Relaxed surfaces of Tl2Sc6N3S2 (P-3m1)

Miller indices refer to the conventional cell with roughly a = 3.4 Å, c = 21.8 Å. A slab's termination, or an adsorbate's site, needn't be the most stable one. Unless it was free, the lattice is the bulk crystal's, which may come from another functional.

A (0001) slab (3 N, 2 S, 6 Sc and 2 Tl atoms), relaxed in r2SCAN with the first 7 atoms held:
13
Lattice="3.3586 0 0 -1.6793 2.9086 0 0 0 33.8793" pbc="T T F"
Sc 0 1.939 13.28
N 0 0 14.471
Sc 1.679 0.97 15.661
S 0 1.939 17.402
Sc 1.679 0.97 19.159
N 0 0 20.341
Sc 0 1.939 21.492
Sc 1.679 0.97 7.416
N 0 0 8.621
Sc 0 1.939 9.775
S 1.679 0.97 11.545
Tl 1.679 0.97 23.976
Tl 0 1.939 26.733

A (10-11) slab (12 N, 8 S, 24 Sc and 8 Tl atoms), relaxed in r2SCAN:
52
Lattice="3.3586 0 0 1.6793 21.6025 0 0 0 27.3585" pbc="T T F"
Sc 3.359 3.265 7.679
S 1.679 13.474 7.835
N 1.679 4.216 8.562
Tl 3.359 0.509 8.776
Sc 3.359 11.717 8.787
Sc 3.359 14.912 9.24
Tl 3.359 19.498 9.334
N 1.679 10.441 9.514
Sc 3.359 5.28 9.707
Sc 3.359 9.104 10.223
Sc 1.679 2.837 10.321
N 1.679 15.879 10.328
S 1.679 7.118 10.502
S 3.359 13.039 10.896
Sc 3.359 17.012 11.317
N 3.359 3.937 11.407
Sc 1.679 11.204 11.617
Tl 1.679 0.238 11.774
Sc 1.679 14.608 12.11
N 3.359 9.862 12.258
Sc 1.679 4.991 12.431
Tl 1.679 19.343 12.507
Sc 1.679 8.536 12.978
Sc 3.359 2.525 13.148
N 3.359 15.684 13.143
S 3.359 6.646 13.551
S 1.679 12.606 13.808
N 1.679 3.569 14.215
Sc 1.679 16.728 14.211
Sc 3.359 10.717 14.381
Sc 3.359 14.262 14.928
Tl 1.679 21.513 14.852
N 1.679 9.391 15.101
Sc 3.359 4.645 15.248
Tl 3.359 19.015 15.585
Sc 3.359 8.048 15.741
Sc 1.679 2.241 16.041
N 1.679 15.316 15.951
S 1.679 6.214 16.463
S 3.359 12.135 16.857
N 3.359 3.374 17.03
Sc 3.359 16.416 17.037
Sc 1.679 10.148 17.136
Sc 1.679 13.973 17.651
N 3.359 8.812 17.844
Tl 3.359 21.357 18.025
Sc 1.679 4.34 18.118
Sc 1.679 7.536 18.572
Tl 1.679 18.743 18.582
N 3.359 15.037 18.796
S 3.359 5.779 19.523
Sc 1.679 15.988 19.679

A (01-14) slab (15 N, 10 S, 30 Sc and 10 Tl atoms), relaxed in r2SCAN:
65
Lattice="3.3586 0 0 0 24.3634 0 0 0 27.3926" pbc="T T F"
Sc 1.679 9.349 7.56
S 0 13.969 7.859
Tl 0 21.456 8.097
Sc 1.679 15.893 8.244
Tl 0 0.099 8.258
N 0 17.376 8.532
Sc 1.679 2.862 8.708
S 0 7.711 8.764
Sc 1.679 18.861 8.764
N 0 4.202 8.935
N 1.679 10.759 8.903
Sc 1.679 5.733 9.227
Sc 1.679 12.814 9.544
Sc 0 10.281 10.077
S 1.679 15.248 10.637
Sc 0 17.272 10.736
Tl 1.679 22.74 10.696
N 1.679 18.76 10.978
N 0 12.234 11.074
Tl 1.679 1.393 11.225
Sc 0 4.114 11.171
Sc 0 20.239 11.251
N 1.679 5.628 11.401
Sc 0 7.106 11.636
S 1.679 9.089 11.649
Sc 0 14.174 12.296
Sc 1.679 11.65 12.54
S 0 16.61 13.233
Sc 1.679 18.647 13.224
Tl 0 24.225 13.394
N 0 20.141 13.496
Sc 1.679 5.528 13.639
N 1.679 13.571 13.696
Sc 1.679 21.614 13.754
N 0 7 13.897
Tl 0 2.916 13.998
Sc 1.679 8.494 14.169
S 0 10.531 14.16
Sc 1.679 15.491 14.852
Sc 0 12.967 15.096
S 1.679 18.052 15.743
Sc 0 20.035 15.756
N 1.679 21.514 15.991
Sc 0 6.903 16.141
Tl 1.679 1.385 16.168
Sc 0 23.027 16.221
N 0 14.907 16.319
N 1.679 8.381 16.415
Tl 1.679 4.401 16.696
Sc 0 9.869 16.657
S 1.679 11.893 16.756
Sc 0 16.86 17.315
Sc 1.679 14.327 17.849
Sc 1.679 21.409 18.166
N 1.679 16.383 18.489
N 0 22.939 18.458
Sc 1.679 8.281 18.629
S 0 19.431 18.628
Sc 1.679 24.279 18.685
N 0 9.765 18.861
Tl 0 2.679 19.135
Sc 1.679 11.249 19.149
Tl 0 5.686 19.295
S 0 13.173 19.533
Sc 1.679 17.792 19.833

A (01-12) slab (12 N, 8 S, 24 Sc and 8 Tl atoms), relaxed in r2SCAN with the first 22 atoms held:
52
Lattice="3.3586 0 0 0 22.1822 0 0 0 28.6003" pbc="T T F"
Sc 1.679 18.883 11.991
Sc 0 6.821 12.255
Tl 0 21.479 12.29
S 1.679 8.771 12.73
N 0 11.854 12.897
S 1.679 14.937 13.064
Tl 0 2.229 13.503
Sc 0 16.886 13.539
Sc 1.679 4.825 13.802
Sc 1.679 10.959 14.145
N 1.679 18.281 14.164
N 0 6.189 14.436
Sc 0 13.511 14.456
Sc 0 19.646 14.798
Tl 1.679 0.06 15.097
Sc 1.679 7.584 15.062
S 0 9.534 15.537
N 1.679 12.617 15.704
S 0 15.699 15.871
Tl 1.679 2.991 16.31
Sc 1.679 17.649 16.345
Sc 0 5.587 16.609
S 1.679 13.406 7.39
Sc 0 15.307 8.095
N 1.679 16.678 8.664
Sc 0 12.132 8.959
Sc 0 18.102 9.241
Tl 1.679 20.789 9.326
N 1.679 11.244 10.15
Tl 1.679 1.475 10.269
S 0 14.206 10.324
Sc 1.679 16.142 10.804
Sc 0 4.109 11.18
Sc 0 10.326 11.382
N 0 17.526 11.383
N 1.679 5.408 11.648
Sc 1.679 12.792 11.733
Sc 0 11.678 16.867
N 0 19.063 16.953
N 1.679 6.945 17.218
Sc 1.679 14.144 17.219
Sc 1.679 20.361 17.421
Sc 0 8.328 17.796
Tl 0 0.814 18.332
S 1.679 10.264 18.276
N 0 13.227 18.451
Tl 0 3.682 19.274
Sc 1.679 6.368 19.359
Sc 1.679 12.338 19.641
N 0 7.793 19.936
Sc 1.679 9.163 20.506
S 0 11.065 21.21

A (0001) slab (3 N, 2 S, 6 Sc and 2 Tl atoms), relaxed in r2SCAN:
13
Lattice="3.3586 0 0 -1.6793 2.9086 0 0 0 33.7947" pbc="T T F"
Tl 0 1.939 7.323
Sc 1.679 0.97 9.839
N 0 0 11.044
Sc 0 1.939 12.202
S 1.679 0.97 13.967
Sc 0 1.939 15.706
N 0 0 16.897
Sc 1.679 0.97 18.088
S 0 1.939 19.828
Sc 1.679 0.97 21.593
N 0 0 22.75
Sc 0 1.939 23.956
Tl 1.679 0.97 26.472

A (01-11) slab (12 N, 8 S, 24 Sc and 8 Tl atoms), relaxed in r2SCAN with the first 22 atoms held:
52
Lattice="3.3586 0 0 -1.6793 21.6025 0 0 0 28.1786" pbc="T T F"
N 0 17.206 11.858
Tl 0 1.766 11.999
S 1.679 8.354 12.082
Sc 1.679 4.301 12.633
N 0 11.389 12.648
Sc 1.679 18.476 12.664
S 1.679 14.424 13.214
Tl 0 21.011 13.298
N 0 5.572 13.439
Sc 1.679 10.34 13.769
Sc 0 16.295 13.938
Sc 1.679 6.874 14.24
Sc 0 12.829 14.409
N 1.679 17.597 14.74
Tl 1.679 2.158 14.881
S 0 8.746 14.964
Sc 0 4.693 15.515
N 1.679 11.78 15.53
Sc 0 18.868 15.546
S 0 14.815 16.096
Tl 1.679 21.403 16.18
N 1.679 5.964 16.321
S 1.679 13.611 7.383
Sc 0 15.404 8.322
Sc 0 12.157 8.782
Tl 1.679 1.474 9.049
N 1.679 16.694 9.057
N 1.679 11.125 9.85
Sc 0 18.016 9.811
Sc 0 3.991 9.951
Tl 1.679 20.641 10.074
S 0 14.043 10.4
N 1.679 5.186 10.607
Sc 0 10.066 10.955
Sc 1.679 15.904 11.129
Sc 0 6.453 11.472
Sc 1.679 12.466 11.617
Sc 0 10.703 16.562
Sc 1.679 16.716 16.707
Sc 0 7.265 17.05
Sc 1.679 13.103 17.224
N 0 17.983 17.571
S 1.679 9.126 17.779
Tl 0 2.528 18.105
Sc 1.679 19.178 18.227
N 0 12.044 18.329
Sc 1.679 5.153 18.367
Tl 1.679 0.092 19.13
N 0 6.475 19.121
Sc 1.679 11.012 19.396
Sc 1.679 7.765 19.856
S 0 9.558 20.796

A (01-13) slab (12 N, 8 S, 24 Sc and 8 Tl atoms), relaxed in r2SCAN with the first 20 atoms held:
52
Lattice="3.3586 0 0 -1.6793 23.1161 0 0 0 25.6748" pbc="T T F"
N 1.679 5.573 11.013
S 1.679 15.187 11.282
Sc 0 7.034 11.465
N 0 12.107 11.491
Sc 0 17.18 11.517
S 1.679 9.027 11.699
N 1.679 18.641 11.968
Sc 0 20.072 12.432
Tl 1.679 22.685 12.414
Sc 1.679 11.371 12.838
Sc 0 13.941 12.837
Sc 1.679 5.24 13.243
Tl 0 2.627 13.261
N 0 6.671 13.707
S 0 16.285 13.976
Sc 1.679 8.132 14.158
N 1.679 13.205 14.184
Sc 1.679 18.278 14.21
S 0 10.125 14.393
N 0 19.739 14.662
Tl 0 0.479 7.677
Sc 0 11.713 7.698
Sc 1.679 3.152 8.068
S 0 14.116 8.345
N 0 4.434 8.445
N 1.679 11.154 8.83
Sc 1.679 5.997 8.898
S 0 7.846 8.903
Sc 1.679 16.1 8.962
N 0 17.48 9.331
Tl 0 21.519 9.355
Sc 1.679 18.951 9.778
Sc 0 10.241 10.166
Sc 1.679 12.883 10.17
Tl 1.679 1.393 10.475
Sc 0 4.09 10.613
Sc 1.679 21.222 15.061
Tl 1.679 0.803 15.2
Sc 0 12.429 15.504
Sc 1.679 15.071 15.509
Sc 0 6.361 15.896
Tl 1.679 3.793 16.32
N 1.679 7.832 16.344
Sc 0 9.212 16.713
N 0 14.158 16.845
S 1.679 17.466 16.771
Sc 0 19.315 16.777
N 1.679 20.878 17.229
S 1.679 11.196 17.33
Sc 0 22.159 17.607
Tl 0 1.717 17.997
Sc 1.679 13.599 17.977

A (11-28) slab (24 N, 16 S, 48 Sc and 16 Tl atoms), relaxed in r2SCAN:
104
Lattice="5.8173 0 0 0 25.2724 0 0 0 26.6314" pbc="T T F"
Tl 1.965 24.39 7.423
Sc 1.202 2.135 7.671
Sc 4.641 9.069 7.871
S 3.894 6.747 7.967
S 1.919 13.537 8.238
Sc 1.163 15.869 8.192
N 2.924 3.006 8.37
N 2.933 9.814 8.631
Tl 4.101 20.777 8.608
Sc 4.611 4.201 8.689
Tl 4.933 23.666 8.717
Sc 1.245 11.012 8.908
Sc 3.864 1.244 9
N 2.871 16.578 8.986
Sc 1.963 8.005 9.191
Sc 4.581 17.658 9.22
N 5.808 2.346 9.466
S 0.928 5.701 9.508
Sc 3.84 14.746 9.508
N 5.801 9.092 9.724
S 4.903 12.461 9.776
N 0 15.871 10.044
Tl 1.196 19.766 9.984
Sc 1.902 3.321 10.219
Sc 0.933 0.388 10.322
Tl 1.956 22.752 10.251
Sc 4.862 7.146 10.506
Sc 3.917 10.087 10.49
Sc 0.951 13.927 10.799
Sc 1.92 16.821 10.851
N 2.897 1.407 10.983
S 3.867 4.803 11.032
N 2.898 8.151 11.178
S 1.951 11.558 11.282
N 2.932 14.915 11.492
Sc 4.847 2.395 11.586
Tl 4.9 21.879 11.7
Sc 3.871 24.793 11.711
Sc 0.953 9.16 11.819
Tl 4.012 18.965 11.855
Sc 1.898 6.262 11.954
Sc 4.875 15.912 12.143
Sc 3.918 13.03 12.225
N 5.8 0.523 12.362
S 0.943 3.912 12.509
N 5.814 7.275 12.6
S 4.878 10.66 12.761
N 0.012 14.036 12.88
Sc 1.921 1.505 12.98
Sc 0.967 23.915 13.127
Sc 3.881 8.262 13.228
Tl 1.898 20.914 13.15
Sc 4.845 5.405 13.404
Sc 1.941 15.025 13.504
Tl 1.011 18.025 13.481
Sc 0.988 12.163 13.651
N 2.896 24.903 13.752
S 3.848 3.008 13.87
N 2.912 6.392 14.031
S 1.966 9.756 14.122
N 2.926 13.145 14.27
Sc 4.808 0.638 14.407
Sc 3.851 23.028 14.489
Sc 1.011 7.405 14.678
Sc 1.955 4.507 14.812
Tl 4.714 19.975 14.777
Sc 4.855 14.147 14.92
Tl 3.825 17.061 14.931
Sc 3.879 11.272 15.046
N 5.794 24.025 15.14
S 0.958 2.11 15.349
N 0.011 5.517 15.453
S 4.859 8.865 15.599
N 0.012 12.26 15.649
Sc 0.989 22.119 15.78
Sc 1.958 25.012 15.832
Sc 4.809 3.58 16.142
Sc 3.864 6.522 16.126
Sc 1.975 13.279 16.309
Sc 1.006 10.347 16.413
Tl 0.953 16.187 16.381
Tl 1.713 19.174 16.647
N 2.908 23.069 16.587
S 3.823 1.206 16.855
N 2.925 4.575 16.907
S 1.981 7.967 17.124
Sc 4.886 24.193 17.123
N 2.918 11.321 17.166
Sc 0.946 5.663 17.44
Sc 4.145 21.281 17.412
Sc 4.862 12.424 17.632
N 0.037 22.361 17.646
Sc 1.664 2.655 17.724
Sc 4.115 9.467 17.942
Tl 3.793 15.274 17.914
N 5.793 3.854 18
Tl 4.625 18.162 18.023
N 5.802 10.662 18.262
S 0.99 0.13 18.394
Sc 1.745 23.07 18.439
S 4.832 6.92 18.665
Sc 4.085 4.598 18.76
Sc 1.706 11.532 18.96
Tl 0.944 14.549 19.208

A (02-23) slab (24 N, 16 S, 48 Sc and 16 Tl atoms), relaxed in r2SCAN with the first 58 atoms held:
104
Lattice="3.3586 0 0 -1.6793 43.6919 0 0 0 29.846" pbc="T T F"
S 0 36.27 11.725
Sc 0 6.668 11.822
Sc 0 26.132 11.813
Sc 1.679 18.722 12.333
Sc 1.679 38.185 12.324
S 1.679 8.584 12.421
N 1.679 27.453 12.533
Sc 0 32.232 12.548
Tl 0 2.005 12.772
N 0 11.649 12.785
Tl 0 21.293 12.799
Sc 1.679 34.758 13.023
N 0 39.537 13.038
Sc 1.679 4.576 13.238
S 1.679 14.715 13.15
Sc 0 28.805 13.247
Sc 0 16.63 13.749
S 1.679 30.72 13.846
Sc 1.679 40.858 13.758
N 0 5.897 13.958
Sc 1.679 10.676 13.973
Tl 0 24.141 14.197
N 0 33.785 14.21
Tl 0 43.43 14.224
Sc 0 13.203 14.448
N 1.679 17.982 14.463
S 1.679 36.851 14.575
Sc 1.679 7.249 14.672
Sc 1.679 26.713 14.663
Sc 0 19.303 15.183
Sc 0 38.766 15.174
S 0 9.164 15.271
N 0 28.034 15.383
Sc 1.679 32.813 15.398
Tl 1.679 2.586 15.622
N 1.679 12.23 15.635
Tl 1.679 21.874 15.649
Sc 0 35.339 15.873
N 1.679 40.118 15.888
S 0 15.296 16
Sc 0 5.157 16.088
Sc 1.679 29.386 16.097
Sc 1.679 17.211 16.599
Sc 0 41.439 16.608
S 0 31.301 16.696
N 1.679 6.478 16.808
Sc 0 11.257 16.823
Tl 1.679 24.722 17.047
Tl 0 0.319 17.074
N 1.679 34.366 17.061
Sc 1.679 13.784 17.298
N 0 18.563 17.313
S 0 37.432 17.425
Sc 0 7.83 17.522
Sc 0 27.293 17.513
Sc 1.679 19.884 18.033
Sc 1.679 39.347 18.024
S 1.679 9.745 18.121
S 1.679 13.549 7.387
Sc 0 15.399 8.212
S 1.679 35.629 8.77
Sc 0 12.178 8.872
N 1.679 16.731 8.869
Sc 0 18.112 9.535
Sc 0 37.498 9.574
Tl 1.679 20.777 9.776
Tl 1.679 1.505 9.85
N 1.679 11.214 10.003
N 1.679 38.839 10.229
Sc 0 34.25 10.256
S 0 14.16 10.368
Sc 0 4.069 10.573
Tl 1.679 23.565 10.868
Sc 0 40.208 10.916
Sc 1.679 16.062 10.976
Tl 1.679 42.836 11.032
N 1.679 5.33 11.123
Sc 0 10.223 11.172
N 1.679 33.282 11.388
N 0 17.407 11.635
Sc 1.679 12.663 11.679
N 1.679 28.609 18.211
Sc 0 33.353 18.167
N 0 12.734 18.458
Sc 1.679 35.793 18.674
N 0 40.685 18.723
Tl 0 3.179 18.814
Sc 1.679 5.807 18.93
Sc 0 29.953 18.87
Tl 0 22.45 18.978
Sc 1.679 41.947 19.273
S 1.679 31.855 19.478
N 0 7.177 19.617
Sc 1.679 11.766 19.59
N 0 34.802 19.843
Tl 1.679 0.818 19.996
Tl 0 25.239 20.07
Sc 1.679 8.518 20.272
Sc 1.679 27.903 20.311
N 0 29.285 20.977
Sc 1.679 33.837 20.974
S 0 10.387 21.076
Sc 1.679 30.616 21.634
S 0 32.467 22.459

A (20-21) slab (24 N, 16 S, 48 Sc and 16 Tl atoms), relaxed in r2SCAN with the first 48 atoms held:
104
Lattice="3.3586 0 0 1.6793 42.9104 0 0 0 28.5288" pbc="T T F"
N 3.359 4.427 11.69
Tl 1.679 19.775 11.761
S 3.359 34.696 11.803
N 3.359 10.284 12.088
Sc 1.679 24.702 12.096
Sc 3.359 38.777 12.08
Tl 1.679 0.793 12.415
S 1.679 28.782 12.373
N 3.359 16.141 12.486
Sc 1.679 5.541 12.737
Sc 1.679 32.894 12.652
Sc 1.679 36.383 12.889
Sc 1.679 9.031 12.975
N 3.359 25.784 13.141
Tl 1.679 41.132 13.212
S 1.679 13.142 13.254
Sc 3.359 3.148 13.547
Sc 1.679 17.223 13.531
N 3.359 31.641 13.539
S 3.359 7.228 13.824
Tl 1.679 22.149 13.866
N 3.359 37.497 13.937
Sc 3.359 11.34 14.103
Sc 1.679 26.898 14.188
Sc 3.359 14.83 14.34
Sc 1.679 30.387 14.426
N 1.679 4.23 14.592
Tl 3.359 19.578 14.663
S 1.679 34.499 14.705
N 1.679 10.087 14.99
Sc 3.359 24.505 14.998
Sc 1.679 38.579 14.982
Tl 3.359 0.595 15.317
S 3.359 28.585 15.275
N 1.679 15.944 15.388
Sc 3.359 5.344 15.639
Sc 3.359 32.697 15.554
Sc 3.359 36.186 15.791
Sc 3.359 8.833 15.877
N 1.679 25.587 16.043
Tl 3.359 40.935 16.114
S 3.359 12.945 16.156
Sc 1.679 2.951 16.449
Sc 3.359 17.026 16.433
N 1.679 31.443 16.441
S 1.679 7.031 16.726
Tl 3.359 21.952 16.768
N 1.679 37.3 16.839
S 1.679 13.554 7.357
Sc 3.359 3.488 8.037
Tl 1.679 22.644 7.971
Sc 3.359 11.861 8.436
Sc 3.359 15.109 8.642
Tl 3.359 19.928 8.573
S 1.679 34.897 8.793
N 1.679 4.497 8.862
N 1.679 10.64 9.271
Tl 3.359 0.838 9.37
Sc 3.359 24.92 9.395
N 1.679 16.184 9.649
Sc 3.359 33.17 9.849
Sc 3.359 5.628 9.931
Sc 3.359 9.378 10.119
Sc 3.359 36.494 10.071
Tl 3.359 41.192 10.064
N 1.679 25.965 10.31
S 3.359 13.353 10.415
Sc 3.359 17.381 10.574
Sc 1.679 3.245 10.715
S 1.679 7.466 10.66
N 1.679 31.936 10.692
Tl 3.359 22.315 10.864
N 1.679 37.551 11.085
Sc 1.679 11.566 11.29
Sc 3.359 27.047 11.392
Sc 1.679 15.026 11.505
Sc 3.359 30.678 11.595
Sc 1.679 11.05 16.933
Sc 3.359 26.709 17.02
Sc 1.679 14.678 17.126
Sc 3.359 30.16 17.239
N 3.359 4.176 17.444
N 3.359 9.791 17.836
Tl 1.679 19.507 17.841
Sc 3.359 38.482 17.814
Sc 1.679 24.368 17.861
S 3.359 34.258 17.872
S 1.679 28.367 18.111
N 3.359 15.768 18.245
Sc 1.679 32.343 18.414
Tl 1.679 0.535 18.465
Sc 1.679 5.234 18.458
Sc 1.679 36.098 18.598
Sc 1.679 8.558 18.68
N 3.359 25.491 18.874
Sc 1.679 16.768 19.08
Tl 1.679 40.888 19.159
N 3.359 31.077 19.261
S 3.359 6.83 19.736
N 3.359 37.229 19.666
Sc 1.679 26.598 19.863
Sc 1.679 29.853 20.092
Sc 1.679 38.238 20.492
S 3.359 28.146 21.16

A (10-12) slab (12 N, 8 S, 24 Sc and 8 Tl atoms), relaxed in r2SCAN:
52
Lattice="3.3586 0 0 0 22.1822 0 0 0 28.8742" pbc="T T F"
Sc 0 2.79 7.738
Tl 0 22.031 8.465
N 1.679 3.672 8.715
S 1.679 12.95 9.103
Sc 0 11.092 9.835
Sc 0 4.585 9.963
Sc 1.679 2.074 10.298
N 1.679 9.735 10.401
Sc 0 14.208 10.672
Sc 0 8.323 10.942
S 1.679 6.317 10.98
Tl 1.679 21.45 11.422
N 0 3.063 11.496
Tl 0 18.789 11.485
N 1.679 15.039 11.869
S 0 12.147 12.087
Sc 1.679 3.975 12.648
Sc 1.679 10.238 12.581
Sc 0 1.428 13.044
Sc 0 16.037 12.995
N 0 8.828 13.054
Sc 1.679 13.556 13.483
Sc 1.679 7.425 13.609
S 0 5.481 13.951
N 1.679 2.349 14.233
Tl 0 20.807 14.353
Tl 1.679 18.218 14.522
N 0 14.494 14.642
S 1.679 11.362 14.924
Sc 0 9.418 15.265
Sc 0 3.287 15.391
N 1.679 8.015 15.82
Sc 1.679 15.415 15.83
Sc 1.679 0.805 15.879
Sc 0 12.868 16.226
Sc 0 6.604 16.293
S 1.679 4.696 16.787
N 0 1.803 17.005
N 1.679 13.78 17.378
Tl 1.679 20.236 17.389
Tl 0 17.575 17.452
Sc 1.679 8.52 17.932
S 0 10.525 17.894
Sc 1.679 2.634 18.202
N 0 7.108 18.473
Sc 0 14.769 18.577
Sc 1.679 12.258 18.911
Sc 1.679 5.751 19.039
S 0 3.893 19.771
N 0 13.171 20.159
Tl 1.679 16.994 20.409
Sc 1.679 14.053 21.137
